Relaxed structures from a DFT study of the reaction O-H* + O-AlEt2* → (O)2AlEt* + C2H6 (later ligand exchange; following O-H* + AlEt3 → O-AlEt2* + C2H6; the grafted Al is bonded to one O and one OH of the surface) on amorphous SiO2 with 4.1 OH per nm²

They can include metastable forms and reference structures, such as a clean host or a free molecule. Learned potentials proposed many of the starting structures, and made any amorphous part.

A slab (H12O60Si29), relaxed in r2SCAN+rVV10 with the first 34 atoms held:
101
Lattice="12.0481 0 0 -0.1842 12.0409 0 0 0 27.5" pbc="T T F"
H 6.495 8.504 6
H 1.397 2.37 6.221
H 5.891 4.253 6.189
H 11.44 11.547 6.235
O 0.269 11.591 6.618
O 0.771 2.226 6.933
O 8.161 3.645 7.092
H 10.633 4.226 7.212
Si 6.606 3.958 7.436
Si 6.571 8.685 7.449
Si 0.771 0.764 7.654
O 7.192 10.182 7.743
H 2.94 4.14 7.884
Si 9.444 3.98 8.027
O 5.941 2.668 8.148
O 7.549 7.546 8.092
O 5.076 8.57 8.086
O 2.237 0.405 8.21
O 6.488 5.182 8.481
O 9.145 0.083 8.704
O 11.695 0.874 8.784
O 9.067 5.368 8.81
O 3.884 10.753 8.875
O 9.703 2.679 8.951
Si 7.654 6.183 8.968
Si 7.948 10.878 9
Si 3.326 0.06 9.347
Si 10.2 1.178 9.301
Si 4.285 9.267 9.312
O 8.806 9.659 9.647
O 2.968 8.441 9.835
O 6.863 11.426 10.101
O 5.329 9.28 10.562
O 2.308 11.819 10.685
Si 3.017 4.295 9.329
O 3.016 5.892 9.455
O 4.471 1.165 9.66
Si 5.367 2.514 9.67
O 4.386 3.748 9.987
O 1.81 3.596 10.157
O 7.321 6.419 10.536
Si 2.854 7.019 10.568
O 6.529 2.623 10.811
O 10.351 1.095 10.902
Si 9.196 9.472 11.215
O 1.409 6.781 11.273
O 11.73 3.277 11.547
O 10.682 9.995 11.501
O 4.136 7.027 11.574
Si 1.298 3.309 11.669
O 9.001 7.959 11.715
Si 7.107 11.491 11.705
O 9.043 3.181 11.774
Si 10.452 2.364 11.912
Si 4.96 8.401 11.91
O 7.966 0.862 12.035
Si 7.61 2.435 12.011
Si 7.655 7.082 11.966
Si 2.011 0.28 12.142
O 8.179 10.362 12.103
O 1.947 1.913 12.218
O 0.334 11.781 12.373
O 6.407 7.998 12.489
O 1.688 4.568 12.65
Si 1.179 6.119 12.74
O 5.863 11.322 12.724
O 3.964 9.255 12.846
Si 11.428 10.572 12.813
O 7.94 6.051 13.171
O 11.714 6.14 13.343
O 2.764 11.62 13.268
O 10.726 1.831 13.403
O 0.229 9.31 13.363
O 7.136 2.758 13.523
O 1.965 7.169 13.713
O 10.37 11.219 13.885
Si 3.371 10.274 13.956
Si 1.174 8.45 14.366
Si 5.953 11.277 14.377
Si 10.307 0.7 14.47
H 8.014 10.41 14.48
Si 8.235 6.461 14.73
O 8.749 0.932 14.809
Si 11.196 6.602 14.832
O 9.704 7.182 14.757
O 6.229 0.727 14.948
Si 7.388 1.849 14.875
O 2.283 9.496 14.883
O 7.136 10.262 14.853
O 4.575 10.672 14.936
H 7.028 8.342 15.13
O 7.111 7.406 15.366
O 0.153 7.751 15.421
O 8.342 5.111 15.632
O 11.264 0.957 15.751
O 11.11 5.313 15.829
H 11.843 4.698 15.911
H 9.247 4.927 15.93
H 7.536 3.697 16.071
O 7.318 2.752 16.186
H 11.178 0.394 16.521

A slab (AlC4H21O60Si29), relaxed in r2SCAN+rVV10 with the first 34 atoms held:
115
Lattice="12.0481 0 0 -0.1842 12.0409 0 0 0 27.5" pbc="T T F"
H 6.495 8.504 6
H 1.397 2.37 6.221
H 5.891 4.253 6.189
H 11.44 11.547 6.235
O 0.269 11.591 6.618
O 0.771 2.226 6.933
O 8.161 3.645 7.092
H 10.633 4.226 7.212
Si 6.606 3.958 7.436
Si 6.571 8.685 7.449
Si 0.771 0.764 7.654
O 7.192 10.182 7.743
H 2.94 4.14 7.884
Si 9.444 3.98 8.027
O 5.941 2.668 8.148
O 7.549 7.546 8.092
O 5.076 8.57 8.086
O 2.237 0.405 8.21
O 6.488 5.182 8.481
O 9.145 0.083 8.704
O 11.695 0.874 8.784
O 9.067 5.368 8.81
O 3.884 10.753 8.875
O 9.703 2.679 8.951
Si 7.654 6.183 8.968
Si 7.948 10.878 9
Si 3.326 0.06 9.347
Si 10.2 1.178 9.301
Si 4.285 9.267 9.312
O 8.806 9.659 9.647
O 2.968 8.441 9.835
O 6.863 11.426 10.101
O 5.329 9.28 10.562
O 2.308 11.819 10.685
Si 3.018 4.293 9.329
O 3.014 5.891 9.454
O 4.47 1.166 9.66
Si 5.369 2.515 9.672
O 4.388 3.749 9.987
O 1.812 3.59 10.156
O 7.321 6.409 10.54
Si 2.852 7.018 10.567
O 6.527 2.626 10.817
O 10.355 1.091 10.901
Si 9.196 9.479 11.217
O 1.407 6.781 11.271
O 11.731 3.274 11.546
O 10.684 9.988 11.514
O 4.132 7.028 11.575
Si 1.299 3.304 11.667
O 8.998 7.962 11.708
Si 7.106 11.496 11.705
O 9.047 3.185 11.759
Si 10.451 2.363 11.908
Si 4.953 8.403 11.909
O 7.97 0.865 12.028
Si 7.615 2.439 12.014
Si 7.649 7.094 11.958
Si 2.01 0.276 12.143
O 8.177 10.365 12.103
O 1.944 1.909 12.219
O 0.338 11.768 12.376
O 6.402 8.004 12.483
O 1.686 4.566 12.646
Si 1.182 6.116 12.737
O 5.858 11.335 12.721
Si 11.429 10.565 12.826
O 3.962 9.256 12.85
O 7.935 6.093 13.197
O 11.714 6.134 13.34
O 2.762 11.617 13.271
O 10.716 1.833 13.403
O 0.218 9.3 13.389
O 7.174 2.77 13.531
O 1.966 7.167 13.708
O 10.381 11.22 13.898
Si 3.37 10.274 13.961
H 5.424 5.165 14.069
Si 1.18 8.439 14.378
Si 5.939 11.322 14.374
Si 10.302 0.702 14.473
H 4.665 3.671 14.578
H 3.751 5.176 14.603
H 8.03 10.561 14.599
Si 8.217 6.609 14.719
O 9.717 7.235 14.743
O 8.737 0.89 14.796
C 4.734 4.739 14.805
Si 11.19 6.602 14.822
O 6.207 0.777 14.926
Si 7.41 1.868 14.898
O 2.288 9.487 14.889
O 7.134 10.325 14.87
O 4.574 10.687 14.935
H 7.069 8.541 15.116
O 7.131 7.592 15.335
O 0.169 7.714 15.433
O 8.261 5.289 15.719
O 11.248 0.983 15.756
O 11.004 5.299 15.793
H 11.689 4.631 15.873
H 9.18 5.001 15.907
O 7.447 2.76 16.185
C 5.198 4.986 16.247
H 5.166 6.062 16.46
H 11.087 0.508 16.572
Al 6.959 4.323 16.811
H 4.464 4.547 16.938
H 7.836 6.841 18.416
C 7.613 4.67 18.625
H 8.687 4.442 18.684
C 7.367 6.114 19.087
H 6.3 6.351 19.099
H 7.146 3.975 19.334
H 7.751 6.312 20.092

A slab (AlC4H21O60Si29), relaxed in r2SCAN+rVV10 with the first 34 atoms held:
115
Lattice="12.0481 0 0 -0.1842 12.0409 0 0 0 27.5" pbc="T T F"
H 6.495 8.504 6
H 1.397 2.37 6.221
H 5.891 4.253 6.189
H 11.44 11.547 6.235
O 0.269 11.591 6.618
O 0.771 2.226 6.933
O 8.161 3.645 7.092
H 10.633 4.226 7.212
Si 6.606 3.958 7.436
Si 6.571 8.685 7.449
Si 0.771 0.764 7.654
O 7.192 10.182 7.743
H 2.94 4.14 7.884
Si 9.444 3.98 8.027
O 5.941 2.668 8.148
O 7.549 7.546 8.092
O 5.076 8.57 8.086
O 2.237 0.405 8.21
O 6.488 5.182 8.481
O 9.145 0.083 8.704
O 11.695 0.874 8.784
O 9.067 5.368 8.81
O 3.884 10.753 8.875
O 9.703 2.679 8.951
Si 7.654 6.183 8.968
Si 7.948 10.878 9
Si 3.326 0.06 9.347
Si 10.2 1.178 9.301
Si 4.285 9.267 9.312
O 8.806 9.659 9.647
O 2.968 8.441 9.835
O 6.863 11.426 10.101
O 5.329 9.28 10.562
O 2.308 11.819 10.685
Si 3.017 4.292 9.329
O 3.009 5.889 9.457
O 4.47 1.166 9.66
Si 5.368 2.515 9.671
O 4.388 3.75 9.987
O 1.812 3.585 10.154
O 7.324 6.408 10.541
Si 2.851 7.018 10.568
O 6.531 2.623 10.81
O 10.356 1.093 10.901
Si 9.197 9.479 11.216
O 1.406 6.784 11.274
O 11.732 3.277 11.547
O 10.684 9.989 11.518
O 4.134 7.027 11.573
Si 1.3 3.303 11.667
O 9 7.962 11.707
Si 7.107 11.495 11.704
O 9.046 3.184 11.764
Si 10.452 2.364 11.909
Si 4.954 8.402 11.909
O 7.971 0.864 12.029
Si 7.613 2.437 12.011
Si 7.651 7.094 11.959
Si 2.012 0.274 12.145
O 8.178 10.364 12.103
O 1.943 1.907 12.22
O 0.342 11.763 12.383
O 6.404 8.005 12.481
O 1.693 4.566 12.64
Si 1.187 6.115 12.74
O 5.859 11.334 12.72
O 3.963 9.255 12.849
Si 11.427 10.564 12.833
O 7.941 6.1 13.202
O 11.721 6.127 13.35
O 2.768 11.618 13.271
O 10.722 1.834 13.402
O 0.211 9.297 13.401
O 7.154 2.768 13.521
O 1.972 7.166 13.709
O 10.374 11.225 13.899
Si 3.374 10.273 13.961
H 5.495 5.039 14.443
Si 1.183 8.436 14.382
Si 5.942 11.32 14.373
Si 10.302 0.708 14.475
H 8.037 10.558 14.572
Si 8.225 6.626 14.72
O 9.73 7.237 14.748
O 8.74 0.912 14.804
Si 11.199 6.596 14.831
O 6.209 0.773 14.928
Si 7.403 1.874 14.894
O 2.289 9.489 14.889
O 7.146 10.331 14.865
O 4.581 10.681 14.935
H 3.168 4.262 15.012
H 7.084 8.566 15.116
H 4.311 2.942 15.211
O 7.147 7.618 15.334
O 0.18 7.707 15.442
C 5.214 4.922 15.498
C 4.04 3.933 15.59
O 8.247 5.316 15.736
O 11.254 0.982 15.756
O 11.009 5.297 15.806
H 4.879 5.916 15.819
H 11.698 4.634 15.892
H 9.148 5.002 15.951
O 7.416 2.787 16.169
H 11.098 0.499 16.569
H 3.708 3.793 16.623
Al 6.77 4.371 16.578
H 7.335 6.938 18.286
C 6.911 4.798 18.482
H 5.635 6.573 18.485
C 6.637 6.274 18.805
H 7.907 4.516 18.851
H 6.218 4.165 19.051
H 6.715 6.497 19.873

A slab (AlC4H21O60Si29), relaxed in r2SCAN+rVV10 with the first 34 atoms held:
115
Lattice="12.0481 0 0 -0.1842 12.0409 0 0 0 27.5" pbc="T T F"
H 6.495 8.504 6
H 1.397 2.37 6.221
H 5.891 4.253 6.189
H 11.44 11.547 6.235
O 0.269 11.591 6.618
O 0.771 2.226 6.933
O 8.161 3.645 7.092
H 10.633 4.226 7.212
Si 6.606 3.958 7.436
Si 6.571 8.685 7.449
Si 0.771 0.764 7.654
O 7.192 10.182 7.743
H 2.94 4.14 7.884
Si 9.444 3.98 8.027
O 5.941 2.668 8.148
O 7.549 7.546 8.092
O 5.076 8.57 8.086
O 2.237 0.405 8.21
O 6.488 5.182 8.481
O 9.145 0.083 8.704
O 11.695 0.874 8.784
O 9.067 5.368 8.81
O 3.884 10.753 8.875
O 9.703 2.679 8.951
Si 7.654 6.183 8.968
Si 7.948 10.878 9
Si 3.326 0.06 9.347
Si 10.2 1.178 9.301
Si 4.285 9.267 9.312
O 8.806 9.659 9.647
O 2.968 8.441 9.835
O 6.863 11.426 10.101
O 5.329 9.28 10.562
O 2.308 11.819 10.685
Si 3.018 4.293 9.329
O 3.013 5.89 9.455
O 4.471 1.166 9.66
Si 5.369 2.515 9.673
O 4.388 3.749 9.987
O 1.811 3.59 10.156
O 7.32 6.411 10.539
Si 2.852 7.018 10.567
O 6.527 2.627 10.818
O 10.355 1.091 10.901
Si 9.197 9.479 11.216
O 1.407 6.781 11.273
O 11.731 3.274 11.549
O 10.685 9.988 11.512
O 4.134 7.028 11.574
Si 1.299 3.304 11.668
O 8.999 7.962 11.707
Si 7.107 11.495 11.705
O 9.046 3.184 11.761
Si 10.451 2.362 11.91
Si 4.954 8.403 11.909
O 7.968 0.865 12.028
Si 7.614 2.438 12.016
Si 7.649 7.095 11.957
Si 2.011 0.275 12.144
O 8.179 10.365 12.103
O 1.945 1.908 12.22
O 0.339 11.767 12.377
O 6.403 8.005 12.483
O 1.689 4.565 12.647
Si 1.184 6.115 12.738
O 5.86 11.33 12.722
O 3.961 9.255 12.85
Si 11.43 10.564 12.825
O 7.936 6.091 13.193
O 11.716 6.133 13.343
O 2.764 11.618 13.271
O 10.717 1.83 13.403
O 0.219 9.298 13.387
O 7.173 2.768 13.533
O 1.968 7.166 13.71
O 10.381 11.218 13.898
Si 3.371 10.274 13.961
H 5.432 5.234 14.121
Si 1.181 8.439 14.378
Si 5.94 11.318 14.375
Si 10.301 0.699 14.473
H 4.693 3.717 14.59
H 8.03 10.555 14.602
H 3.762 5.209 14.66
Si 8.22 6.602 14.716
O 9.718 7.233 14.741
O 8.736 0.887 14.796
C 4.751 4.778 14.847
Si 11.192 6.603 14.823
O 6.206 0.773 14.926
Si 7.409 1.864 14.9
O 2.287 9.489 14.889
O 7.134 10.319 14.871
O 4.575 10.684 14.935
H 7.069 8.528 15.122
O 7.131 7.579 15.337
O 0.17 7.716 15.434
O 8.273 5.275 15.704
O 11.247 0.979 15.758
O 11.006 5.302 15.798
H 11.698 4.644 15.897
H 9.194 4.997 15.896
O 7.444 2.752 16.19
C 5.219 4.99 16.294
H 5.176 6.059 16.537
H 11.074 0.513 16.577
Al 6.988 4.321 16.823
H 4.492 4.522 16.974
H 8.361 6.734 18.28
C 7.702 4.671 18.615
H 8.713 4.251 18.702
H 6.739 6.612 18.927
C 7.735 6.165 18.974
H 7.113 4.131 19.366
H 8.124 6.353 19.98

A slab (AlC4H21O60Si29), relaxed in r2SCAN+rVV10 with the first 34 atoms held:
115
Lattice="12.0481 0 0 -0.1842 12.0409 0 0 0 27.5" pbc="T T F"
H 6.495 8.504 6
H 1.397 2.37 6.221
H 5.891 4.253 6.189
H 11.44 11.547 6.236
O 0.269 11.59 6.618
O 0.771 2.226 6.933
O 8.161 3.645 7.092
H 10.634 4.226 7.212
Si 6.606 3.958 7.436
Si 6.571 8.685 7.449
Si 0.771 0.764 7.654
O 7.192 10.182 7.744
H 2.94 4.14 7.884
Si 9.444 3.98 8.027
O 5.941 2.668 8.148
O 7.549 7.546 8.092
O 5.076 8.57 8.086
O 2.237 0.405 8.21
O 6.488 5.182 8.481
O 9.145 0.083 8.704
O 11.695 0.874 8.784
O 9.067 5.368 8.81
O 3.884 10.753 8.875
O 9.703 2.679 8.951
Si 7.654 6.183 8.968
Si 7.948 10.878 9
Si 3.326 0.06 9.346
Si 10.2 1.178 9.301
Si 4.285 9.267 9.312
O 8.806 9.659 9.647
O 2.968 8.441 9.835
O 6.863 11.426 10.101
O 5.329 9.28 10.562
O 2.308 11.819 10.685
Si 2.998 4.287 9.332
O 2.98 5.883 9.463
O 4.476 1.166 9.665
Si 5.367 2.522 9.682
O 4.376 3.751 9.985
O 1.796 3.566 10.154
O 7.312 6.45 10.522
Si 2.848 7.018 10.575
O 10.311 1.069 10.904
O 6.502 2.652 10.867
Si 9.23 9.497 11.203
O 1.415 6.793 11.301
O 10.728 9.991 11.454
O 11.729 3.213 11.579
O 4.153 7.013 11.555
Si 1.299 3.282 11.676
O 9.015 7.988 11.712
Si 7.098 11.464 11.708
O 9.036 3.156 11.794
Si 10.439 2.318 11.939
Si 7.657 7.134 11.93
Si 4.95 8.399 11.906
Si 2.026 0.271 12.15
O 7.871 0.859 12.099
Si 7.596 2.439 12.062
O 8.235 10.4 12.093
O 1.977 1.903 12.229
O 0.344 11.785 12.367
O 6.407 8.019 12.489
O 1.687 4.553 12.633
O 5.859 11.188 12.708
Si 1.168 6.095 12.752
O 3.919 9.216 12.837
Si 11.473 10.538 12.78
O 7.966 6.073 13.1
O 11.686 6.121 13.317
O 0.288 9.273 13.286
O 2.768 11.593 13.275
O 10.669 1.761 13.426
O 7.244 2.779 13.635
O 1.944 7.116 13.76
O 10.418 11.136 13.871
Si 3.342 10.231 13.961
Si 1.149 8.417 14.367
Si 5.939 11.197 14.359
Si 10.326 0.588 14.487
H 7.65 4.266 14.618
Si 8.182 6.406 14.676
H 8.033 10.523 14.728
O 6.206 0.677 14.846
O 8.755 0.77 14.824
Si 7.428 1.724 14.942
Si 11.262 6.466 14.866
O 9.702 6.859 14.945
O 2.256 9.463 14.895
O 7.132 10.222 14.896
O 4.567 10.598 14.931
H 7.151 8.376 15.211
O 7.892 4.912 15.322
H 5.025 5.355 15.415
O 7.151 7.413 15.355
O 0.066 7.769 15.388
O 11.604 5.137 15.716
O 11.265 0.678 15.793
H 4.584 3.717 15.893
O 7.411 2.547 16.272
C 4.683 4.745 16.257
H 11.15 1.416 16.397
H 3.676 5.093 16.505
H 11.393 5.093 16.651
H 10.319 3.199 16.778
Al 7.428 4.127 17.033
C 5.653 4.835 17.447
H 5.726 5.876 17.781
C 10.097 3.26 17.85
H 9.485 5.35 17.923
C 9.055 4.357 18.124
H 9.717 2.281 18.153
H 5.232 4.29 18.302
H 11.047 3.413 18.377
H 8.824 4.377 19.194

A slab (AlC2H15O60Si29), relaxed in r2SCAN+rVV10 with the first 34 atoms held:
107
Lattice="12.0481 0 0 -0.1842 12.0409 0 0 0 27.5" pbc="T T F"
H 6.495 8.504 6
H 1.397 2.37 6.221
H 5.891 4.253 6.189
H 11.44 11.547 6.236
O 0.269 11.59 6.618
O 0.771 2.226 6.933
O 8.161 3.645 7.092
H 10.634 4.226 7.212
Si 6.606 3.958 7.436
Si 6.571 8.685 7.449
Si 0.771 0.764 7.654
O 7.192 10.182 7.744
H 2.94 4.14 7.884
Si 9.444 3.98 8.027
O 5.941 2.668 8.148
O 7.549 7.546 8.092
O 5.076 8.57 8.086
O 2.237 0.405 8.21
O 6.488 5.182 8.481
O 9.145 0.083 8.704
O 11.695 0.874 8.784
O 9.067 5.368 8.81
O 3.884 10.753 8.875
O 9.703 2.679 8.951
Si 7.654 6.183 8.968
Si 7.948 10.878 9
Si 3.326 0.06 9.346
Si 10.2 1.178 9.301
Si 4.285 9.267 9.312
O 8.806 9.659 9.647
O 2.968 8.441 9.835
O 6.863 11.426 10.101
O 5.329 9.28 10.562
O 2.308 11.819 10.685
Si 3.02 4.285 9.324
O 3.023 5.882 9.443
O 4.47 1.163 9.658
Si 5.361 2.512 9.66
O 4.389 3.746 9.993
O 1.816 3.554 10.128
O 7.338 6.409 10.541
Si 2.858 7.012 10.552
O 6.537 2.612 10.781
O 10.345 1.1 10.905
O 1.402 6.774 11.229
Si 9.183 9.491 11.222
O 11.752 3.268 11.541
O 10.647 10.056 11.53
O 4.137 7.015 11.563
O 9.042 3.191 11.734
Si 1.322 3.286 11.651
O 9.03 7.966 11.677
Si 7.084 11.495 11.709
Si 10.455 2.382 11.9
Si 4.981 8.377 11.909
Si 7.615 2.445 11.974
Si 7.71 7.071 11.968
Si 1.996 0.259 12.145
O 7.943 0.867 12.076
O 8.133 10.349 12.106
O 1.964 1.896 12.219
O 0.31 11.799 12.397
O 6.418 7.936 12.498
O 1.759 4.56 12.59
Si 1.176 6.087 12.682
O 5.818 11.346 12.708
O 4.002 9.214 12.882
Si 11.373 10.617 12.858
O 8.087 6.044 13.15
O 11.714 6.034 13.271
O 2.733 11.56 13.257
O 10.679 1.888 13.41
O 0.138 9.344 13.433
O 7.108 2.834 13.47
O 1.909 7.163 13.673
O 10.314 11.302 13.908
Si 3.34 10.223 13.964
H 4.06 2.748 14.282
Si 1.081 8.409 14.365
Si 5.889 11.347 14.361
Si 10.284 0.773 14.505
H 4.217 5.261 14.63
Si 8.407 6.522 14.702
H 8.009 10.669 14.65
Si 7.348 1.931 14.848
O 8.481 8.129 14.787
H 7.694 8.69 14.85
O 6.175 0.82 14.884
O 8.736 1.081 14.894
Si 11.452 6.186 14.896
O 2.245 9.424 14.869
O 7.11 10.423 14.897
O 4.53 10.708 14.935
H 2.616 3.353 15.069
O 9.886 6.019 15.136
C 3.695 3.225 15.194
O 0.066 7.625 15.374
C 4.409 4.56 15.453
O 7.299 5.855 15.639
Al 6.334 4.466 15.67
O 0.13 4.977 15.707
O 11.248 0.865 15.795
H 3.855 2.513 16.006
O 7.167 3 16.014
H 1.013 5.141 16.044
H 11.312 1.706 16.252
H 3.992 5.055 16.341

A slab (AlC2H15O60Si29), relaxed in r2SCAN+rVV10 with the first 34 atoms held:
107
Lattice="12.0481 0 0 -0.1842 12.0409 0 0 0 27.5" pbc="T T F"
H 6.495 8.504 6
H 1.397 2.37 6.221
H 5.891 4.253 6.189
H 11.44 11.547 6.236
O 0.269 11.59 6.618
O 0.771 2.226 6.933
O 8.161 3.645 7.092
H 10.634 4.226 7.212
Si 6.606 3.958 7.436
Si 6.571 8.685 7.449
Si 0.771 0.764 7.654
O 7.192 10.182 7.744
H 2.94 4.14 7.884
Si 9.444 3.98 8.027
O 5.941 2.668 8.148
O 7.549 7.546 8.092
O 5.076 8.57 8.086
O 2.237 0.405 8.21
O 6.488 5.182 8.481
O 9.145 0.083 8.704
O 11.695 0.874 8.784
O 9.067 5.368 8.81
O 3.884 10.753 8.875
O 9.703 2.679 8.951
Si 7.654 6.183 8.968
Si 7.948 10.878 9
Si 3.326 0.06 9.346
Si 10.2 1.178 9.301
Si 4.285 9.267 9.312
O 8.806 9.659 9.647
O 2.968 8.441 9.835
O 6.863 11.426 10.101
O 5.329 9.28 10.562
O 2.308 11.819 10.685
Si 3.011 4.292 9.331
O 3.001 5.889 9.456
O 4.471 1.166 9.661
Si 5.365 2.517 9.672
O 4.385 3.751 9.987
O 1.811 3.577 10.157
O 7.321 6.414 10.537
Si 2.847 7.017 10.571
O 6.519 2.625 10.828
O 10.336 1.087 10.903
Si 9.209 9.474 11.211
O 1.408 6.778 11.282
O 10.7 9.979 11.501
O 11.731 3.26 11.55
O 4.14 7.019 11.566
Si 1.3 3.299 11.673
O 9.002 7.962 11.701
Si 7.108 11.481 11.702
O 9.038 3.174 11.773
Si 10.448 2.355 11.915
Si 4.956 8.396 11.904
Si 7.606 2.437 12.023
Si 7.655 7.093 11.96
Si 2.015 0.269 12.148
O 7.936 0.859 12.073
O 8.2 10.373 12.099
O 1.949 1.903 12.226
O 0.342 11.763 12.385
O 6.405 8.008 12.48
O 1.697 4.561 12.642
O 5.855 11.279 12.703
Si 1.179 6.111 12.752
O 3.953 9.24 12.842
Si 11.44 10.546 12.821
O 7.936 6.088 13.186
O 2.774 11.609 13.273
O 10.705 1.815 13.405
O 11.719 6.141 13.351
O 0.237 9.291 13.381
O 7.165 2.772 13.554
O 1.982 7.159 13.712
O 10.369 11.197 13.879
Si 3.368 10.255 13.959
Si 5.953 11.257 14.35
Si 1.181 8.423 14.385
Si 10.338 0.666 14.477
H 8.057 10.482 14.506
Si 8.247 6.58 14.727
O 9.73 7.245 14.72
O 7.172 10.297 14.845
O 6.232 0.718 14.891
O 8.788 0.932 14.863
Si 7.417 1.81 14.881
Si 11.194 6.58 14.854
O 2.291 9.477 14.893
O 4.59 10.645 14.929
H 4.138 4.606 14.958
H 4.765 6.255 15.016
H 7.108 8.534 15.096
O 7.145 7.587 15.315
O 0.178 7.711 15.441
C 4.321 5.46 15.617
O 8.249 5.274 15.668
O 11.315 0.75 15.759
O 11.153 5.291 15.83
H 10.252 4.99 16.014
H 3.346 5.818 15.954
H 11.416 1.591 16.208
O 7.309 2.723 16.179
Al 6.924 4.376 16.262
C 5.219 5.092 16.819
H 5.377 5.981 17.436
H 4.712 4.357 17.451

A slab (AlC2H15O60Si29), relaxed in r2SCAN+rVV10 with the first 34 atoms held:
107
Lattice="12.0481 0 0 -0.1842 12.0409 0 0 0 27.5" pbc="T T F"
H 6.495 8.504 6
H 1.397 2.37 6.221
H 5.891 4.253 6.189
H 11.44 11.547 6.236
O 0.269 11.59 6.618
O 0.771 2.226 6.933
O 8.161 3.645 7.092
H 10.634 4.226 7.212
Si 6.606 3.958 7.436
Si 6.571 8.685 7.449
Si 0.771 0.764 7.654
O 7.192 10.182 7.744
H 2.94 4.14 7.884
Si 9.444 3.98 8.027
O 5.941 2.668 8.148
O 7.549 7.546 8.092
O 5.076 8.57 8.086
O 2.237 0.405 8.21
O 6.488 5.182 8.481
O 9.145 0.083 8.704
O 11.695 0.874 8.784
O 9.067 5.368 8.81
O 3.884 10.753 8.875
O 9.703 2.679 8.951
Si 7.654 6.183 8.968
Si 7.948 10.878 9
Si 3.326 0.06 9.346
Si 10.2 1.178 9.301
Si 4.285 9.267 9.312
O 8.806 9.659 9.647
O 2.968 8.441 9.835
O 6.863 11.426 10.101
O 5.329 9.28 10.562
O 2.308 11.819 10.685
Si 3.019 4.292 9.333
O 3.028 5.887 9.486
O 4.475 1.163 9.665
Si 5.367 2.517 9.663
O 4.389 3.747 9.99
O 1.822 3.563 10.149
O 7.316 6.376 10.546
Si 2.843 7.026 10.585
O 6.556 2.664 10.769
O 10.401 1.094 10.894
Si 9.183 9.47 11.22
O 1.398 6.781 11.276
O 10.692 9.91 11.511
O 11.751 3.28 11.558
O 4.105 7.072 11.617
Si 1.315 3.29 11.667
O 8.979 7.949 11.693
Si 7.131 11.537 11.714
O 9.103 3.206 11.759
O 8.056 0.898 11.887
Si 10.49 2.349 11.915
Si 7.664 2.454 11.93
Si 4.957 8.43 11.927
Si 7.637 7.085 11.95
Si 1.988 0.252 12.137
O 8.165 10.367 12.107
O 1.928 1.883 12.228
O 0.33 11.702 12.315
O 6.407 8.011 12.463
O 1.72 4.551 12.63
Si 1.168 6.086 12.732
Si 11.484 10.464 12.802
O 5.932 11.551 12.819
O 4.076 9.321 12.934
O 7.901 6.14 13.247
O 11.686 6.112 13.278
O 2.703 11.587 13.283
O 10.762 1.773 13.398
O 7.177 2.736 13.442
O 0.285 9.22 13.382
O 1.99 7.09 13.721
O 10.478 11.115 13.896
Si 3.37 10.299 14.016
Si 10.361 0.583 14.421
Si 1.19 8.338 14.413
Si 5.927 11.545 14.481
O 8.754 0.702 14.575
Si 8.195 6.841 14.694
O 9.715 7.36 14.683
Si 7.664 1.919 14.785
Si 11.095 6.479 14.773
O 2.323 9.407 14.907
H 7.956 10.824 14.931
O 7.056 10.482 15.009
O 4.519 10.925 14.967
O 6.352 0.982 15.128
H 7.06 8.823 15.068
O 7.105 7.856 15.239
O 0.15 7.549 15.411
O 10.688 5.122 15.526
O 11.165 0.717 15.811
O 8.339 2.955 15.787
O 8.066 5.622 15.859
H 7.168 5.503 16.19
Al 9.335 4.311 16.33
H 10.924 1.37 16.473
H 11.399 2.734 17.987
H 9.841 1.892 18.168
C 9.678 4.071 18.23
C 10.429 2.756 18.497
H 10.26 4.91 18.624
H 8.741 4.061 18.799
H 10.643 2.593 19.557
